Relaxed point defects in LaGaO3 (Pnma)

Each is one defect in a periodic cell, named by the atoms that it adds and removes. Nearby atoms may have rearranged, and its site needn't be the most stable one. Unless it was free, the lattice is the bulk crystal's, which may come from another functional.

Fe in place of one Ga atom (FeGa15La16O48, charge -1, atomic moments summing to 3.9 μB), loosely relaxed in r2SCAN:
80
Lattice="-11.0029 0 0 -5.5014 7.7815 5.5228 -5.5014 7.7815 -5.5228" pbc="T T T"
O -9.473 8.07 -4.295
O -14.917 8.101 -4.237
O -12.199 8.056 -3.978
O -6.751 8.07 -3.894
O -13.71 5.829 -3.162
O -8.201 5.829 -3.153
La -11.129 5.827 -2.753
La -16.352 9.697 -2.808
La -10.871 9.742 -2.817
La -5.638 5.857 -2.748
Ga -13.731 7.779 -2.746
Ga -8.265 7.783 -2.733
O -13.766 9.731 -2.352
O -8.334 9.734 -2.341
O -9.753 4.22 -1.517
O -4.278 4.193 -1.535
O -15.281 7.485 -1.527
O -9.786 7.471 -1.528
O -15.275 11.953 -1.517
O -9.785 11.978 -1.54
O -7.007 4.186 -1.251
O -12.518 4.206 -1.244
O -12.524 7.465 -1.226
O -7.044 7.482 -1.194
O -18.045 11.989 -1.219
O -12.532 11.967 -1.247
O -5.584 1.943 -0.385
O -11.014 2.02 -0.405
O -16.557 9.729 -0.401
O -11.058 9.719 -0.415
La -8.145 1.937 0.027
La -2.535 1.883 0.049
Ga -10.998 3.915 0.003
Ga -5.491 3.884 -0.002
La -13.897 5.823 -0.038
La -8.369 5.823 -0.033
Ga -11.005 7.78 0
Ga -5.503 7.779 0
La -13.636 9.733 0.034
La -8.111 9.74 0.037
Ga -11.01 11.643 -0.004
Ga -16.519 11.674 0.002
La -13.864 13.624 -0.029
La -19.473 13.674 -0.047
O -10.949 5.84 0.41
O -5.45 5.83 0.401
O -10.995 13.538 0.403
O -16.425 13.615 0.382
O -9.477 3.592 1.247
O -3.962 3.572 1.216
O -14.965 8.077 1.194
O -9.483 8.095 1.223
O -15.001 11.373 1.249
O -9.491 11.352 1.243
O -12.223 3.582 1.539
O -6.735 3.605 1.516
O -12.223 8.089 1.526
O -6.728 8.075 1.526
O -12.256 11.341 1.515
O -17.731 11.366 1.535
O -13.677 5.824 2.341
O -8.244 5.828 2.352
Ga -13.743 7.776 2.732
Ga -8.278 7.779 2.744
La -16.369 9.703 2.748
La -10.882 9.73 2.75
Ga -8.253 3.889 2.761
Ga -2.752 3.888 2.761
La -11.14 5.823 2.808
La -5.66 5.859 2.806
Ga -13.755 11.67 2.761
Ga -8.254 11.67 2.761
O -13.808 9.729 3.152
O -8.298 9.73 3.161
O -15.258 7.487 3.893
O -9.81 7.503 3.977
O -7.091 7.458 4.235
O -12.537 7.488 4.294
Ga -11.004 7.779 5.522
Fe -5.503 7.78 5.522

Fe in place of one Ga atom (FeGa15La16O48, charge +1, atomic moments summing to 3.9 μB), loosely relaxed in r2SCAN:
80
Lattice="-11.0029 0 0 -5.5014 7.7815 5.5228 -5.5014 7.7815 -5.5228" pbc="T T T"
O -15.085 8.036 -4.355
O -9.537 8.081 -4.237
O -12.323 8.082 -4.056
O -6.773 8.073 -3.998
O -13.716 5.846 -3.159
O -8.218 5.835 -3.144
La -16.42 9.737 -2.771
La -10.899 9.723 -2.804
La -11.111 5.823 -2.729
La -5.626 5.827 -2.716
Ga -13.744 7.765 -2.738
Ga -8.275 7.778 -2.738
O -13.847 9.704 -2.41
O -8.302 9.727 -2.362
O -9.774 4.158 -1.517
O -4.262 4.176 -1.519
O -15.279 7.494 -1.549
O -9.765 7.473 -1.497
O -15.261 11.959 -1.519
O -9.758 11.974 -1.507
O -12.508 7.489 -1.253
O -18.006 11.966 -1.258
O -12.514 4.167 -1.247
O -7.02 4.175 -1.24
O -7.019 7.485 -1.231
O -12.515 11.938 -1.24
O -11.039 1.919 -0.375
O -5.548 1.94 -0.396
O -16.564 9.724 -0.382
O -11.046 9.721 -0.399
La -2.663 1.943 0.044
La -8.132 1.975 0.019
Ga -11.01 3.906 0.007
Ga -5.503 3.887 -0.001
La -13.868 5.828 -0.035
La -8.364 5.827 -0.023
Ga -11.005 7.78 0
Ga -5.503 7.779 0
La -13.642 9.727 0.024
La -8.14 9.733 0.034
Ga -16.507 11.672 0
Ga -10.999 11.653 -0.01
La -19.346 13.615 -0.044
La -13.877 13.588 -0.021
O -10.962 5.838 0.396
O -5.443 5.834 0.381
O -16.461 13.619 0.394
O -10.97 13.64 0.373
O -9.496 3.621 1.241
O -14.99 8.074 1.231
O -9.499 8.07 1.25
O -14.988 11.384 1.237
O -9.496 11.391 1.244
O -4.002 3.594 1.255
O -12.25 3.585 1.506
O -6.748 3.598 1.518
O -12.243 8.087 1.496
O -6.729 8.066 1.549
O -17.747 11.382 1.518
O -12.235 11.403 1.514
O -13.708 5.832 2.362
O -8.163 5.854 2.409
Ga -13.732 7.782 2.736
Ga -8.264 7.793 2.736
La -16.379 9.735 2.716
La -10.899 9.734 2.726
Ga -8.254 3.888 2.761
Ga -2.752 3.888 2.761
La -11.11 5.839 2.801
La -5.591 5.819 2.77
Ga -13.755 11.67 2.761
Ga -8.254 11.67 2.76
O -13.791 9.724 3.143
O -8.292 9.712 3.158
O -15.235 7.484 3.997
O -9.686 7.477 4.054
O -12.473 7.477 4.237
O -6.923 7.523 4.353
Ga -11.005 7.779 5.522
Fe -5.503 7.78 5.522

Fe in place of one Ga atom (FeGa15La16O48, charge +3, atomic moments summing to 3.8 μB), loosely relaxed in r2SCAN:
80
Lattice="-11.0029 0 0 -5.5014 7.7815 5.5228 -5.5014 7.7815 -5.5228" pbc="T T T"
O -15.079 8.037 -4.323
O -9.508 8.06 -4.245
O -6.71 8.041 -4.115
O -12.302 8.069 -4.046
O -13.705 5.84 -3.135
O -8.21 5.839 -3.139
La -10.901 9.718 -2.807
La -16.415 9.75 -2.781
Ga -13.755 11.67 -2.762
La -11.107 5.826 -2.737
La -5.604 5.821 -2.717
Ga -13.733 7.769 -2.737
Ga -8.286 7.763 -2.744
O -13.839 9.704 -2.408
O -8.245 9.7 -2.41
O -9.769 4.135 -1.497
O -4.24 4.172 -1.493
O -15.237 7.489 -1.498
O -9.744 7.479 -1.482
O -9.754 11.942 -1.492
O -15.257 11.951 -1.517
O -12.481 4.13 -1.257
O -7.003 4.167 -1.258
O -12.49 7.479 -1.263
O -6.976 7.483 -1.303
O -18.005 11.952 -1.271
O -12.505 11.947 -1.242
O -11.041 1.845 -0.353
O -5.534 1.941 -0.377
O -16.553 9.721 -0.374
O -11.052 9.709 -0.397
La -2.677 1.949 0.027
La -8.14 1.955 0.028
Ga -11.002 3.935 0.029
Ga -5.501 3.886 0.012
La -13.855 5.816 -0.014
La -8.355 5.829 -0.015
Ga -11.005 7.779 -0.001
Ga -5.503 7.78 0
La -13.653 9.731 0.012
La -8.155 9.741 0.014
Ga -11.006 11.624 -0.03
Ga -16.507 11.673 -0.013
La -19.332 13.611 -0.029
La -13.869 13.603 -0.029
O -10.956 5.849 0.395
O -5.456 5.839 0.374
O -16.475 13.618 0.376
O -10.969 13.715 0.351
O -9.503 3.613 1.241
O -4.004 3.606 1.269
O -15.032 8.077 1.301
O -9.519 8.079 1.261
O -15.006 11.392 1.257
O -9.527 11.429 1.254
O -12.255 3.618 1.491
O -6.752 3.608 1.515
O -12.265 8.08 1.48
O -6.772 8.07 1.497
O -17.769 11.388 1.492
O -12.239 11.424 1.495
O -13.764 5.859 2.408
O -8.171 5.855 2.406
Ga -13.722 7.796 2.742
Ga -8.276 7.79 2.736
La -16.404 9.738 2.716
La -10.901 9.733 2.735
Ga -2.753 3.889 2.761
La -11.107 5.839 2.804
La -5.596 5.812 2.78
Ga -13.755 11.67 2.76
Ga -8.254 11.67 2.761
O -13.797 9.72 3.137
O -8.304 9.719 3.134
O -9.706 7.49 4.045
O -15.298 7.518 4.113
O -12.5 7.498 4.242
O -6.931 7.522 4.323
Ga -11.005 7.779 5.522
Fe -5.502 7.78 5.522

Fe in place of one Ga atom (FeGa15La16O48, charge -2, atomic moments summing to 3 μB), relaxed in r2SCAN:
80
Lattice="-11.0029 0 0 -5.5014 7.7815 5.5228 -5.5014 7.7815 -5.5228" pbc="T T T"
O -9.465 8.059 -4.309
O -14.869 8.097 -4.249
O -12.165 8.041 -3.957
O -6.768 8.072 -3.838
O -13.712 5.822 -3.169
O -8.203 5.824 -3.157
La -16.324 9.662 -2.857
La -11.137 5.822 -2.763
La -5.66 5.868 -2.782
La -10.865 9.751 -2.832
Ga -13.719 7.774 -2.748
Ga -8.279 7.786 -2.718
O -13.74 9.729 -2.355
O -8.374 9.74 -2.326
O -15.302 7.488 -1.554
O -9.794 11.989 -1.561
O -9.752 4.239 -1.521
O -4.294 4.198 -1.549
O -9.803 7.457 -1.538
O -15.277 11.939 -1.518
O -12.528 4.234 -1.243
O -7.01 4.186 -1.246
O -12.541 7.461 -1.211
O -7.075 7.49 -1.153
O -18.061 11.989 -1.201
O -12.544 11.964 -1.245
O -5.596 1.95 -0.37
O -11.012 2.073 -0.417
O -16.56 9.724 -0.417
O -11.065 9.717 -0.43
La -19.528 13.705 -0.054
La -8.138 1.938 0.026
Ga -11.005 3.933 0.002
Ga -5.487 3.896 -0.001
La -13.917 5.816 -0.045
La -8.373 5.816 -0.028
Ga -11.004 7.779 -0.001
Ga -5.503 7.78 -0.001
La -13.635 9.742 0.029
La -8.093 9.743 0.044
Ga -11.003 11.626 -0.004
Ga -16.522 11.663 -0.001
La -13.87 13.622 -0.028
La -2.48 1.851 0.053
O -10.944 5.842 0.429
O -5.45 5.835 0.415
O -10.997 13.486 0.416
O -16.412 13.609 0.368
O -9.464 3.594 1.243
O -3.948 3.569 1.199
O -14.934 8.069 1.152
O -9.468 8.098 1.21
O -9.481 11.325 1.243
O -14.998 11.374 1.244
O -6.731 3.619 1.517
O -12.206 8.1 1.536
O -12.257 11.32 1.52
O -17.715 11.361 1.547
O -12.215 3.57 1.56
O -6.706 8.07 1.553
O -13.634 5.82 2.325
O -8.268 5.83 2.355
Ga -13.73 7.773 2.717
Ga -8.289 7.786 2.746
Ga -8.254 3.888 2.76
Ga -2.753 3.889 2.761
La -11.144 5.808 2.831
La -16.35 9.693 2.779
La -10.873 9.737 2.761
Ga -13.755 11.67 2.761
Ga -8.253 11.67 2.761
La -5.683 5.896 2.856
O -13.807 9.736 3.155
O -8.297 9.737 3.167
O -15.24 7.488 3.836
O -9.843 7.519 3.956
O -7.139 7.462 4.247
O -12.544 7.5 4.308
Ga -11.004 7.779 5.522
Fe -5.503 7.779 5.522

Fe in place of one Ga atom (FeGa15La16O48, atomic moments summing to 4.9 μB), loosely relaxed in r2SCAN:
80
Lattice="-11.0029 0 0 -5.5014 7.7815 5.5228 -5.5014 7.7815 -5.5228" pbc="T T T"
O -14.976 8.075 -4.264
O -9.492 8.073 -4.28
O -12.236 8.072 -4.003
O -6.756 8.072 -3.991
O -13.709 5.833 -3.155
O -8.202 5.834 -3.156
Ga -13.747 7.779 -2.754
Ga -8.261 7.78 -2.752
La -16.388 9.722 -2.795
La -10.882 9.729 -2.803
Ga -8.254 11.67 -2.762
La -11.124 5.832 -2.736
La -5.621 5.832 -2.728
O -13.798 9.726 -2.364
O -8.309 9.727 -2.364
O -9.764 4.191 -1.519
O -4.265 4.184 -1.518
O -15.27 7.484 -1.52
O -9.771 7.481 -1.517
O -15.267 11.962 -1.518
O -9.767 11.968 -1.52
O -12.518 4.191 -1.246
O -7.014 4.182 -1.246
O -12.516 7.481 -1.241
O -7.019 7.484 -1.237
O -18.019 11.968 -1.244
O -12.518 11.969 -1.244
O -5.555 1.944 -0.391
O -11.055 1.966 -0.393
O -16.553 9.726 -0.397
O -11.054 9.722 -0.401
La -8.132 1.941 0.031
La -2.634 1.942 0.034
Ga -11.005 3.901 0
Ga -5.504 3.889 0
La -13.88 5.834 -0.033
La -8.366 5.829 -0.036
Ga -11.005 7.78 0
Ga -5.503 7.779 0
La -13.639 9.727 0.037
La -8.127 9.729 0.032
Ga -16.506 11.67 -0.001
Ga -11.004 11.658 -0.002
La -19.372 13.616 -0.032
La -13.879 13.619 -0.034
O -10.953 5.837 0.397
O -5.454 5.833 0.394
O -16.454 13.615 0.389
O -10.954 13.593 0.391
O -9.492 3.591 1.244
O -3.988 3.592 1.241
O -14.991 8.075 1.236
O -9.491 8.079 1.237
O -14.994 11.377 1.244
O -9.491 11.368 1.245
O -12.242 3.593 1.519
O -6.742 3.594 1.517
O -12.238 8.079 1.517
O -6.74 8.076 1.518
O -17.743 11.374 1.519
O -12.245 11.369 1.517
O -13.701 5.832 2.364
O -8.212 5.832 2.362
La -16.385 9.726 2.728
La -10.885 9.726 2.733
Ga -8.253 3.889 2.76
La -11.123 5.834 2.8
La -5.626 5.835 2.789
Ga -13.747 7.779 2.751
Ga -8.263 7.779 2.752
Ga -13.755 11.67 2.761
Ga -8.254 11.67 2.761
O -13.807 9.724 3.155
O -8.299 9.725 3.155
O -15.253 7.484 3.989
O -9.772 7.488 4.002
O -12.518 7.486 4.28
O -7.033 7.484 4.262
Ga -11.005 7.779 5.522
Fe -5.503 7.78 5.522

Fe in place of one Ga atom (FeGa15La16O48, charge +2, atomic moments summing to 2.9 μB), loosely relaxed in r2SCAN:
80
Lattice="-11.0029 0 0 -5.5014 7.7815 5.5228 -5.5014 7.7815 -5.5228" pbc="T T T"
O -15.073 8.043 -4.331
O -9.5 8.068 -4.25
O -6.704 8.046 -4.113
O -12.299 8.073 -4.042
O -13.702 5.841 -3.138
O -8.208 5.841 -3.142
La -16.405 9.741 -2.774
La -10.896 9.713 -2.805
Ga -13.752 11.668 -2.763
Ga -8.25 11.668 -2.762
La -11.108 5.82 -2.727
La -5.607 5.82 -2.707
Ga -13.731 7.766 -2.725
Ga -8.289 7.761 -2.733
O -13.831 9.706 -2.402
O -8.24 9.702 -2.405
O -9.776 4.134 -1.51
O -4.248 4.168 -1.508
O -15.25 7.489 -1.515
O -9.758 7.476 -1.497
O -9.759 11.944 -1.502
O -15.26 11.953 -1.524
O -6.989 7.481 -1.286
O -18.004 11.956 -1.265
O -12.497 4.129 -1.238
O -7.014 4.167 -1.244
O -12.5 7.475 -1.246
O -12.505 11.953 -1.238
O -11.038 1.84 -0.36
O -5.532 1.936 -0.383
O -16.552 9.722 -0.376
O -11.052 9.712 -0.4
La -8.134 1.957 0.02
La -2.671 1.953 0.017
Ga -11.001 3.933 0.02
Ga -5.501 3.884 0.002
La -13.859 5.82 -0.024
La -8.356 5.835 -0.026
Ga -11.001 7.777 -0.002
Ga -5.5 7.777 -0.001
La -13.647 9.721 0.02
La -8.144 9.732 0.022
Ga -11.002 11.623 -0.022
Ga -16.502 11.671 -0.005
La -19.332 13.603 -0.022
La -13.869 13.597 -0.023
Ga -16.503 15.559 -0.001
O -10.951 5.843 0.399
O -5.451 5.833 0.375
O -16.47 13.619 0.381
O -10.964 13.715 0.358
O -9.498 3.603 1.235
O -9.503 8.079 1.244
O -14.989 11.389 1.242
O -9.505 11.427 1.234
O -3.999 3.6 1.263
O -15.013 8.075 1.283
O -12.244 3.612 1.499
O -6.743 3.603 1.521
O -12.244 8.079 1.494
O -6.753 8.066 1.512
O -17.754 11.389 1.505
O -12.227 11.421 1.508
O -8.172 5.85 2.399
O -13.762 5.854 2.402
Ga -13.714 7.794 2.73
Ga -8.272 7.79 2.723
La -16.397 9.735 2.705
La -10.893 9.737 2.725
La -11.107 5.841 2.803
La -5.597 5.816 2.773
Ga -13.752 11.668 2.76
Ga -8.251 11.668 2.76
O -13.794 9.714 3.139
O -8.3 9.715 3.135
O -9.704 7.482 4.039
O -15.299 7.51 4.111
O -12.501 7.488 4.246
O -6.931 7.513 4.329
Fe -5.5 7.778 5.521

One interstitial Ag atom (AgGa16La16O48), relaxed in r2SCAN with the lattice free:
81
Lattice="-11.1037 -0.0585 0.0347 5.5278 -7.8329 -5.5367 11.0207 -15.7245 0.0492" pbc="T T T"
Ga 5.443 -15.72 -5.468
La -2.71 -9.915 -5.453
Ga -0.063 -7.869 -5.486
La 13.684 -21.546 -5.44
Ga 10.991 -19.64 -5.433
La 2.607 -17.651 -5.441
O 5.623 -17.726 -5.379
Ga 5.487 -11.804 -5.442
La 2.636 -9.766 -5.37
O 5.805 -9.85 -5.392
O 11.285 -17.77 -5.105
O 0.004 -9.822 -5.148
O 10.042 -14.483 -4.465
O 1.605 -15.464 -4.434
O -1.667 -11.908 -4.357
O -4.016 -7.625 -4.356
O 9.382 -19.844 -4.305
O 3.825 -19.682 -4.302
O 3.906 -11.696 -4.292
O 1.536 -7.618 -4.279
O 6.942 -15.385 -4.217
O 6.615 -19.949 -3.976
Ag 9.781 -16.562 -4.035
O 1.154 -12.121 -3.976
O 4.296 -15.789 -3.869
O 6.66 -12.069 -3.893
O 4.336 -8.045 -3.888
O -1.251 -7.738 -3.914
O 12.224 -20.034 -3.827
O 7.893 -17.757 -3.118
O -2.894 -9.881 -3.013
La -5.543 -6.023 -2.971
O 2.557 -17.737 -2.887
La 5.464 -17.741 -2.773
Ga 2.687 -11.854 -2.756
O 2.384 -9.88 -2.81
Ga 8.205 -19.631 -2.722
Ga 2.674 -15.739 -2.745
La 5.458 -13.846 -2.703
Ga 8.254 -11.807 -2.733
La 5.519 -9.902 -2.734
La -0.143 -9.792 -2.707
Ga -2.838 -7.892 -2.745
Ga 2.763 -7.886 -2.679
La -0.111 -5.955 -2.686
Ga -8.251 -4.062 -2.719
Ga 8.094 -15.714 -2.556
La -0.087 -13.713 -2.575
O 3.057 -5.937 -2.55
O 2.947 -13.791 -2.547
O -2.746 -5.91 -2.489
La 11.353 -17.976 -2.41
O 8.278 -13.762 -2.341
O 1.045 -15.746 -1.581
O -1.256 -11.624 -1.554
O -4.399 -8.165 -1.627
O 6.559 -15.904 -1.475
O 4.222 -11.539 -1.489
O 1.145 -7.836 -1.508
O -1.2 -3.815 -1.547
O -6.765 -3.644 -1.535
O 1.446 -12.001 -1.171
O -1.614 -8.135 -1.182
O 1.602 -3.946 -1.167
O -3.923 -3.592 -1.16
O 3.825 -15.967 -1.077
O 7.06 -11.651 -1.131
O 3.959 -8.206 -1.116
O 9.334 -16.034 -1.013
O -5.188 -5.767 -0.712
O 5.378 -13.782 -0.218
Ga -5.442 -7.566 -0.166
La 2.501 -10.092 -0.14
O -0.248 -5.906 -0.132
O -0.409 -13.873 -0.039
La 2.761 -13.855 0.023
La 2.628 -5.917 0.009
La -2.795 -5.767 -0.021
Ga -5.548 -3.978 -0.02
Ga -0.043 -0.063 -0.02
Ga -0.154 -11.884 0.056

One interstitial H atom (Ga16HLa16O48, charge +1), loosely relaxed in r2SCAN:
81
Lattice="-11.0029 0 0 -5.5014 7.7815 5.5228 -5.5014 7.7815 -5.5228" pbc="T T T"
O -14.993 8.074 -4.288
O -9.488 8.091 -4.267
O -6.741 8.048 -4.005
O -12.249 8.088 -4.008
O -8.233 5.811 -3.175
O -13.691 5.844 -3.148
La -16.374 9.728 -2.886
La -5.624 5.806 -2.751
Ga -13.763 7.784 -2.759
Ga -8.244 7.773 -2.76
La -10.863 9.727 -2.818
Ga -13.763 11.669 -2.758
La -11.116 5.859 -2.701
O -13.834 9.726 -2.368
O -8.261 9.726 -2.355
O -9.772 4.159 -1.535
O -4.248 4.174 -1.509
O -15.29 7.459 -1.525
O -9.746 7.488 -1.51
O -15.29 11.995 -1.526
O -9.745 11.967 -1.51
O -12.503 4.171 -1.257
O -7.009 4.173 -1.257
O -12.508 7.523 -1.239
O -7.014 7.451 -1.24
O -12.507 11.932 -1.241
O -18.016 12.004 -1.242
O -5.534 1.946 -0.383
O -16.58 9.727 -0.399
O -10.985 9.727 -0.382
O -11.068 1.946 -0.328
Ga -5.499 0.017 0.001
La -8.117 1.946 0.022
La -2.653 1.947 0.025
Ga -11.006 3.902 -0.002
Ga -5.499 3.875 0.001
La -13.853 5.823 -0.047
La -8.374 5.801 -0.035
Ga -5.53 7.644 -0.005
Ga -10.975 7.767 0
La -13.473 9.727 0.012
La -8.185 9.727 0.044
Ga -10.975 11.686 0
Ga -16.534 11.811 -0.005
La -13.853 13.626 -0.047
La -19.377 13.653 -0.035
Ga -11.006 15.552 -0.001
H -15.922 9.732 0.328
O -10.952 5.835 0.37
O -5.44 5.788 0.42
O -10.953 13.618 0.368
O -16.442 13.665 0.419
O -9.493 3.598 1.237
O -15.024 8.161 1.184
O -15.026 11.291 1.186
O -3.987 3.58 1.258
O -9.494 8.06 1.259
O -9.495 11.393 1.26
O -12.243 3.624 1.518
O -6.749 3.584 1.515
O -12.231 8.082 1.508
O -6.734 8.076 1.494
O -17.738 11.378 1.493
O -12.233 11.373 1.508
O -13.734 5.863 2.348
O -8.19 5.83 2.376
Ga -13.772 7.801 2.734
Ga -13.772 11.652 2.734
Ga -13.745 3.899 2.763
La -5.617 5.814 2.822
La -11.126 5.866 2.771
Ga -8.241 7.774 2.753
La -16.428 9.726 2.819
La -10.875 9.73 2.752
Ga -19.244 11.68 2.752
O -13.798 9.726 3.145
O -8.279 9.726 3.135
O -15.276 7.514 3.988
O -9.75 7.499 4.014
O -12.511 7.501 4.267
O -7.003 7.503 4.269

One interstitial H atom (Ga16HLa16O48, charge -1), loosely relaxed in r2SCAN:
81
Lattice="-11.0029 0 0 -5.5014 7.7815 5.5228 -5.5014 7.7815 -5.5228" pbc="T T T"
O -15.057 8.057 -4.228
O -9.56 8.097 -4.219
O -6.836 8.192 -4.166
O -12.291 8.084 -4.057
O -8.27 5.826 -3.203
O -13.714 5.852 -3.145
La -5.477 5.803 -2.778
Ga -13.74 7.792 -2.753
Ga -8.211 7.779 -2.807
La -16.45 9.653 -2.775
La -10.906 9.74 -2.81
Ga -13.724 3.901 -2.73
La -11.071 5.864 -2.728
O -13.774 9.732 -2.393
O -8.286 9.739 -2.383
O -6.662 7.44 -1.723
O -9.738 4.195 -1.534
O -15.275 11.927 -1.52
O -9.709 11.946 -1.456
O -4.194 4.203 -1.436
O -15.115 7.522 -1.404
O -9.635 7.496 -1.448
O -6.961 4.172 -1.308
O -12.39 7.503 -1.303
O -18 11.998 -1.258
O -12.496 11.964 -1.293
O -12.47 4.236 -1.248
O -11.015 1.971 -0.413
O -5.535 1.959 -0.379
O -16.665 9.702 -0.355
O -11.008 9.738 -0.398
La -8.315 5.822 -0.085
Ga -5.5 0.009 -0.006
La -8.17 1.942 0.035
La -2.661 1.973 0.034
Ga -10.991 3.903 0.006
Ga -5.505 3.912 0.003
La -13.867 5.906 -0.026
Ga -10.948 7.789 0.018
Ga -5.662 7.787 0.03
La -13.66 9.684 0.006
La -8.252 9.827 0.016
Ga -16.526 11.668 -0.004
Ga -11.022 11.685 -0.009
La -19.346 13.643 -0.034
La -13.88 13.596 -0.047
H -7.527 7.808 0.131
O -10.943 13.622 0.349
O -10.91 5.849 0.398
O -5.531 5.863 0.384
O -16.458 13.623 0.389
O -9.498 3.582 1.238
O -14.961 8.078 1.226
O -15.004 11.349 1.214
O -4.028 3.631 1.291
O -9.558 11.428 1.339
O -9.544 8.158 1.36
O -12.241 3.608 1.514
O -6.766 3.593 1.481
O -12.252 8.068 1.481
O -17.77 11.434 1.505
O -12.275 11.371 1.462
O -6.475 7.991 1.92
O -13.715 5.849 2.38
O -8.245 5.843 2.353
Ga -8.269 3.895 2.737
Ga -13.76 7.794 2.748
La -10.917 9.73 2.744
La -16.35 9.783 2.731
Ga -13.734 11.684 2.73
Ga -13.743 3.909 2.756
La -11.084 5.85 2.786
La -5.619 5.871 2.817
Ga -8.217 7.796 2.782
O -13.765 9.738 3.15
O -8.278 9.752 3.173
O -15.233 7.509 4.046
O -9.757 7.498 4.033
O -12.497 7.502 4.251
O -7.077 7.439 4.359
Ga -5.534 7.8 5.5

One interstitial H atom (Ga16HLa16O48, atomic moments summing to 0.7 μB), loosely relaxed in r2SCAN:
81
Lattice="-11.0029 0 0 -5.5014 7.7815 5.5228 -5.5014 7.7815 -5.5228" pbc="T T T"
Ga -10.991 7.784 -5.516
O -14.992 8.075 -4.285
O -9.502 8.077 -4.24
O -12.245 8.088 -4.03
O -6.752 8.098 -4.049
O -13.687 5.849 -3.166
O -8.213 5.832 -3.161
Ga -13.738 3.899 -2.76
Ga -13.729 7.794 -2.776
Ga -8.222 7.783 -2.762
La -16.394 9.72 -2.808
La -10.884 9.743 -2.819
La -5.574 5.84 -2.747
La -11.1 5.863 -2.734
O -13.787 9.742 -2.396
O -8.288 9.737 -2.378
O -9.765 4.17 -1.547
O -4.228 4.202 -1.502
O -15.186 7.497 -1.51
O -9.695 7.496 -1.465
O -15.265 11.967 -1.531
O -9.739 11.971 -1.508
O -6.873 7.443 -1.375
O -12.49 4.209 -1.259
O -6.972 4.156 -1.292
O -12.456 7.509 -1.277
O -18.013 11.984 -1.256
O -12.506 11.982 -1.274
O -11.041 1.958 -0.4
O -5.525 1.953 -0.372
O -16.593 9.72 -0.403
O -11.019 9.747 -0.417
La -8.36 5.757 -0.113
La -8.126 1.948 0.025
La -2.634 1.951 0.045
Ga -11.004 3.897 -0.005
Ga -5.482 3.908 -0.007
La -13.834 5.857 -0.043
Ga -16.453 7.787 -0.04
Ga -10.979 7.798 0.012
La -13.621 9.725 0.011
La -8.216 9.787 0.003
Ga -16.511 11.674 -0.013
Ga -11.004 11.692 -0.014
La -19.355 13.635 -0.041
La -13.871 13.619 -0.025
O -10.943 5.847 0.388
O -5.439 5.854 0.391
O -16.465 13.618 0.396
O -10.948 13.63 0.368
H -7.628 7.715 0.613
O -9.487 3.603 1.224
O -14.986 8.103 1.234
O -14.995 11.37 1.219
O -3.99 3.614 1.255
O -9.507 11.412 1.263
O -9.585 8.165 1.364
O -12.235 3.608 1.512
O -6.745 3.623 1.49
O -12.269 8.092 1.484
O -17.753 11.384 1.5
O -12.257 11.386 1.473
O -6.656 8.074 1.605
O -8.219 5.866 2.339
O -13.696 5.855 2.363
Ga -8.254 3.914 2.741
Ga -13.751 7.798 2.75
La -16.357 9.781 2.739
La -10.917 9.753 2.741
Ga -13.743 11.674 2.729
Ga -13.743 3.911 2.75
La -11.104 5.856 2.788
La -5.616 5.851 2.791
Ga -8.281 7.794 2.803
O -13.787 9.739 3.149
O -8.281 9.739 3.173
O -15.254 7.502 4.001
O -9.752 7.476 4.052
O -12.499 7.51 4.268
O -7.016 7.478 4.279
Ga -16.506 7.795 5.506

One interstitial S atom (Ga16La16O48S, charge -2), loosely relaxed in r2SCAN:
81
Lattice="-11.0029 0 0 -5.5014 7.7815 5.5228 -5.5014 7.7815 -5.5228" pbc="T T T"
Ga -11.181 7.816 -5.486
O -7.035 8.143 -4.309
O -9.613 8.103 -4.148
S -15.227 8.072 -3.948
O -11.984 7.96 -3.565
O -8.302 5.862 -3.099
O -13.8 5.801 -3.035
Ga -8.281 7.807 -2.79
Ga -8.319 3.925 -2.745
Ga -2.777 3.905 -2.722
La -5.446 5.802 -2.66
La -10.966 5.891 -2.734
La -10.989 9.798 -2.714
La -16.801 9.874 -2.677
Ga -13.776 11.642 -2.703
Ga -13.561 7.787 -2.515
O -8.299 9.768 -2.361
O -13.542 9.75 -2.201
O -6.836 4.139 -1.463
O -12.283 4.185 -1.461
O -6.779 7.564 -1.53
O -17.845 11.93 -1.458
O -12.34 12.064 -1.457
O -4.08 4.147 -1.26
O -9.569 7.559 -1.287
O -9.636 11.943 -1.308
O -9.518 4.204 -1.204
O -12.307 7.21 -1.235
O -15.059 11.932 -1.204
O -14.995 7.507 -1.138
O -11.038 1.977 -0.476
O -5.539 1.967 -0.329
O -16.552 9.761 -0.299
O -10.994 9.753 -0.319
La -2.923 1.932 -0.002
La -8.327 2.131 -0.015
Ga -11.037 3.89 0.023
Ga -5.551 3.899 0.019
La -13.709 5.805 0.043
La -8.235 5.904 -0.014
Ga -5.541 7.798 0.008
Ga -16.581 11.726 0.046
Ga -11.111 11.705 0.015
La -13.743 13.687 0.005
Ga -11.073 7.776 0.073
La -13.965 9.762 0.106
La -8.432 9.767 0.076
La -19.362 13.595 0.058
O -5.627 5.847 0.311
O -16.617 13.652 0.326
O -11.173 13.623 0.413
O -10.95 5.809 0.479
O -12.699 8.118 1.1
O -7.095 8.045 1.226
O -12.538 3.622 1.287
O -6.995 3.677 1.333
O -18.055 11.4 1.284
O -12.567 11.401 1.303
O -4.247 3.685 1.467
O -15.358 8.055 1.522
O -9.766 8.118 1.455
O -9.779 11.471 1.475
O -9.789 3.543 1.582
O -15.342 11.474 1.559
O -8.373 5.834 2.375
O -13.802 5.851 2.426
La -5.5 5.855 2.736
La -16.651 9.71 2.703
La -11.165 9.735 2.72
Ga -2.814 3.952 2.781
La -10.887 5.787 2.838
Ga -13.748 7.786 2.801
Ga -8.352 7.786 2.759
O -13.836 9.743 3.1
O -8.272 9.747 3.099
O -11.892 7.658 3.368
O -6.878 7.502 3.975
O -15.25 7.391 4.056
O -9.511 7.535 4.31
O -13.071 7.845 5.328
Ga -5.633 7.801 5.373
